Relaxed surfaces of NaCaMgAlSi4O12 (C2)

Miller indices refer to the conventional cell with roughly a = 9.7 Å, b = 8.8 Å, c = 5.3 Å, beta = 107.4°. A slab's termination, or an adsorbate's site, needn't be the most stable one. Unless it was free, the lattice is the bulk crystal's, which may come from another functional.

A (110) slab (2 Al, 2 Ca, 2 Mg, 2 Na, 24 O and 8 Si atoms), relaxed in r2SCAN with the first 18 atoms held:
40
Lattice="5.2569 0 0 1.4126 6.3224 0 0 0 27.2615" pbc="T T F"
O 2.936 1.947 11.299
Si 4.304 2.881 11.265
O 1.951 4.769 11.275
O 5.59 1.852 11.545
Na 5.257 6.023 11.767
Si 1.725 1.73 12.418
O 4.222 3.993 12.434
O 1.893 0.251 12.996
Al 2.628 4.806 13.042
O 1.802 2.988 13.436
O 6.292 5.451 13.826
Mg 5.257 3.685 14.217
O 4.532 1.807 14.317
Si 4.797 0.348 14.882
O 3.455 4.497 14.876
Ca 2.628 2.399 15.564
O 0.908 0.358 15.817
O 3.511 0.117 15.922
O 4.61 5.067 7.42
O 3.175 1.508 7.935
Mg 3.736 3.447 8.007
Si 4.726 6.287 8.406
O 2.035 3.988 8.713
Ca 1.208 2.006 9.225
O 6.112 6.288 9.374
O 3.437 6.149 9.538
Si 2.071 5.209 9.726
O 4.617 3.333 9.784
Si 3.53 5.59 16.04
O 5.943 3.554 16.155
O 3.322 5.083 17.552
Si 5.811 3.149 17.686
O 4.508 2.131 17.927
O 1.879 2.211 17.998
Na 6.659 6.32 18.015
O 5.738 4.392 18.713
Si 3.203 2.083 18.982
Al 4.152 5.005 19.115
O 3.096 0.5 19.489
O 3.388 3.478 19.812

A (100) slab (3 Al, 3 Ca, 3 Mg, 3 Na, 36 O and 12 Si atoms), relaxed in r2SCAN:
60
Lattice="5.2569 0 0 0 8.7301 0 0 0 30.8217" pbc="T T F"
O 1.471 2.303 7.723
O 4.09 1.995 7.787
O 0.436 8.508 8.12
Si 0.254 1.359 8.226
Si 2.844 2.855 8.428
O 3.017 4.393 8.671
O 0.272 1.46 9.927
O 2.733 2.217 10.009
Ca 0.975 7.825 10.015
Na 3.858 4.304 10.682
Mg 3.919 1.089 11.025
Al 1.328 2.303 11.121
O 4.551 8.119 11.759
O 2.033 0.826 11.982
O 4.917 2.48 12.014
O 2.924 6.112 12.025
O 1.918 3.723 12.146
O 0.303 5.815 12.105
Si 4.311 6.789 12.622
Si 1.718 5.215 12.699
Si 2.107 0.774 13.59
Si 4.8 2.482 13.603
O 3.522 1.497 14.046
O 0.922 1.782 14.192
O 4.51 3.888 14.251
O 1.784 5.397 14.329
O 4.232 6.784 14.253
O 1.899 8.092 14.264
Ca 2.628 3.434 15.411
Mg 0 5.336 15.411
Al 2.628 6.847 15.411
Na 0 8.57 15.411
O 3.473 5.397 16.493
O 4.335 1.782 16.629
O 0.747 3.888 16.571
O 1.025 6.784 16.568
O 3.358 8.092 16.557
O 1.735 1.497 16.776
Si 3.15 0.774 17.231
Si 0.457 2.482 17.219
Si 3.539 5.215 18.123
Si 0.946 6.789 18.2
O 3.339 3.723 18.676
O 4.953 5.815 18.717
O 3.224 0.826 18.84
O 0.339 2.48 18.808
O 2.333 6.112 18.797
O 0.706 8.119 19.062
Al 3.929 2.303 19.701
Mg 1.338 1.089 19.797
Na 1.398 4.304 20.139
O 2.523 2.217 20.812
Ca 4.282 7.825 20.806
O 4.985 1.46 20.895
O 2.24 4.393 22.151
Si 2.413 2.855 22.394
Si 5.003 1.359 22.596
O 4.821 8.508 22.702
O 1.167 1.995 23.034
O 3.786 2.303 23.098

A (110) slab (2 Al, 2 Ca, 2 Mg, 2 Na, 24 O and 8 Si atoms), relaxed in r2SCAN with the first 20 atoms held:
40
Lattice="5.2569 0 0 1.4126 6.3224 0 0 0 29.1444" pbc="T T F"
O 6.292 5.451 11.554
Mg 5.257 3.685 11.946
O 4.532 1.807 12.045
Si 4.797 0.348 12.61
O 3.455 4.497 12.605
Ca 2.628 2.399 13.293
O 0.908 0.358 13.545
O 3.511 0.117 13.651
O 5.982 3.673 13.826
Si 3.531 5.573 13.815
O 4.349 2.242 15.343
Si 5.717 3.176 15.31
O 3.363 5.064 15.319
O 1.746 2.147 15.589
Na 1.413 6.318 15.811
Si 3.138 2.025 16.462
O 5.635 4.288 16.479
O 3.306 0.546 17.04
Al 4.041 5.101 17.086
O 3.214 3.283 17.48
O 4.334 3.933 7.615
Na 4.666 6.035 8.083
Si 4.243 3.036 8.878
O 2.947 1.962 8.957
O 5.533 2.024 9.157
Si 1.664 1.789 9.961
O 4.083 4.005 10.223
O 1.727 0.268 10.553
Al 2.693 4.854 10.941
O 1.767 3.001 11.113
Mg 1.389 3.954 18.097
O 2.484 5.727 18.075
O 0.861 2.126 18.819
O 4.951 4.81 18.755
Si 1.038 0.568 19.227
Ca 4.192 2.746 19.892
O 2.43 0.508 20.112
O 4.965 0.253 20.185
Si 4.992 5.628 20.172
O 4.773 4.469 21.218

A (11-1) slab (3 Al, 3 Ca, 3 Mg, 3 Na, 36 O and 12 Si atoms), relaxed in r2SCAN with the first 20 atoms held:
60
Lattice="6.4783 0 0 -0.5503 7.3789 0 0 0 27.8051" pbc="T T F"
O 1.336 3.977 11.901
Ca 3.564 3.207 11.958
Si 0.269 2.859 12.389
O 4.002 0.825 12.455
O 3.726 5.303 13.013
O 0.802 1.544 13.122
Mg 1.736 5.542 13.217
O 5.599 3.603 13.306
O -0.213 6.2 13.549
Si 5.093 5.117 13.799
Si 3.818 0.795 14.092
O 2.023 7.198 14.448
O 3.342 2.338 14.485
Al 0.619 0.369 14.595
O 5.225 0.551 14.808
O 1.59 4.3 14.797
Si 2.132 2.953 15.436
O 4.785 5.006 15.423
O 1.065 1.785 15.764
Na 5.336 2.65 15.904
Ca 4.813 0.45 7.723
O 2.692 1.336 7.652
O 4.537 5.71 8
O 4.957 2.665 8.539
Mg 3.047 3.109 8.602
Si 1.909 0.55 8.808
O 0.343 1.026 8.911
O 1.509 6.356 8.857
O 1.093 3.523 9.114
Si -0.178 2.558 9.381
Si 4.522 5.498 9.572
O 3.282 4.5 10.03
O 2.632 1.282 10.213
Al 1.263 5.062 10.174
O 4.077 7.013 10.208
O 5.904 5.19 10.337
O 5.943 2.394 10.993
Si 3.38 0.115 11.124
O 1.703 6.413 11.426
Na -0.52 7.307 11.574
O 0.15 6.713 16.206
Ca 2.347 5.905 16.452
Si 5.518 5.693 16.742
O 2.84 3.448 16.847
O 3.043 0.616 17.472
O -0.243 4.495 17.63
O 4.314 6.319 17.571
Mg 1.091 0.828 17.762
O 5.557 1.498 17.936
Si 4.369 0.394 18.382
Si 2.585 3.356 18.498
O 1.248 2.505 18.814
O 2.091 4.921 18.83
Al 5.8 2.931 18.985
O 0.197 6.76 19.024
Si 0.507 5.25 19.113
O 4.01 3.217 19.197
O 4.287 0.163 19.913
O -0.239 4.267 20.132
Na 4.16 5.476 20.42

A (13-1) slab (5 Al, 5 Ca, 5 Mg, 5 Na, 60 O and 20 Si atoms), relaxed in r2SCAN with the first 36 atoms held:
100
Lattice="9.1899 0 0 2.7879 9.0453 0 0 0 26.7517" pbc="T T F"
Si 2.856 1.512 11.222
Ca 1.817 4.392 11.214
Si 5.52 0.036 11.392
O 2.15 0.078 11.456
O 10.032 6.508 11.535
O 7.386 7.754 11.519
O 4.47 4.429 11.602
O 8.64 1.955 11.666
O 6.415 0.483 12.636
O 2.63 2.485 12.561
O 7.697 5.01 12.56
O 5.148 6.779 12.58
O 11.624 8.414 12.707
Si 10.844 7.002 12.806
Si 4.353 5.413 12.937
Na 5.378 2.588 12.971
O 2.747 5.762 13.05
Al 8.122 1.036 13.238
Mg 4.4 8.549 13.385
O 9.866 3.889 13.588
Si 8.231 4.102 13.747
Ca 7.192 6.981 13.739
Si 1.704 2.625 13.917
O 0.783 1.298 14.044
O 7.525 2.667 13.981
O 3.429 0.052 14.06
O 9.845 7.018 14.127
O 4.825 4.544 14.191
O 7.735 0.323 15.105
O 8.005 5.074 15.086
O 3.882 7.599 15.085
O 5.02 1.958 15.232
O 2.6 3.072 15.161
Si 4.241 0.546 15.331
Na 10.753 5.177 15.496
Si 9.727 8.002 15.463
O 7.697 1.873 6.561
O 3.41 2.119 7.544
O 9.466 3.694 7.471
O 3.83 6.071 7.464
O 8.502 8.612 7.515
Si 8.844 2.181 7.572
Na 6.441 7.214 7.591
Ca 5.794 1.762 7.718
O 0.929 1.159 7.832
Mg 3.465 4.113 7.824
O 10.968 7.725 8.448
Si 2.432 1.236 8.465
Si 9.347 7.935 8.649
Al 9.572 4.891 8.663
Si 2.971 6.608 8.689
O 4.985 3.828 8.94
O 8.743 6.413 8.895
O 2.095 5.165 9.036
O 5.709 8.831 9.017
O 8.042 2.052 9.07
O 2.258 2.238 9.904
O 3.768 7.068 10.019
O 9.224 8.868 10.033
O 6.2 5.919 10.145
O 8.979 4.185 10.2
Si 5.525 4.437 10.297
Na 8.993 0.005 10.358
Si 8.067 2.839 10.486
Al 5.428 7.566 10.62
O 6.581 3.318 10.845
Mg 8.149 6.007 10.908
O 4.471 1.31 11.127
O 8.13 8.336 15.534
Al 4.325 3.615 15.742
Mg 7.047 2.061 15.908
O 6.043 6.405 16.028
Si 4.445 6.681 16.247
Ca 0.76 0.515 16.322
O 3.673 5.26 16.438
Si 7.069 5.188 16.454
O 8.859 2.472 16.617
O 6.178 3.838 16.633
O 3.264 0.629 16.682
O 10.17 7.346 16.889
O 6.588 0.837 17.604
O 3.897 3.053 17.586
O 4.202 7.512 17.627
O 7.945 5.648 17.696
O 10.178 4.375 17.942
Si 3.214 1.619 18.037
Si 9.404 2.893 18.075
Mg 2.898 4.623 18.128
O 1.589 1.877 18.247
Si 9.975 8.571 18.248
Al 9.569 6.025 18.339
O 11.509 8.789 18.718
Ca 6.076 2.586 18.851
O 2.265 6.224 18.978
Si 3.334 7.491 19.071
O 8.277 2.899 19.184
O 9.116 7.57 19.159
O 4.081 1.16 19.272
Na 6.5 8.074 19.88
O 4.353 7.523 20.235
